Relaxed crystal structures

Ga2Sn2O7 (C2/c), relaxed in HSE06:
{"group": "C2/c", "cell": {"a": 8.038, "b": 7.332, "c": 10.601, "beta": 106.91}, "sites": [["Ga", "8f", 0.1463, 0.0831, 0.4663], ["Sn", "8f", 0.235, 0.2862, 0.7713], ["O", "4e", 0, 0.6388, 0.25], ["O", "8f", 0.0959, 0.1283, 0.0622], ["O", "8f", 0.1984, 0.3103, 0.383], ["O", "8f", 0.2852, 0.4757, 0.1708]]}
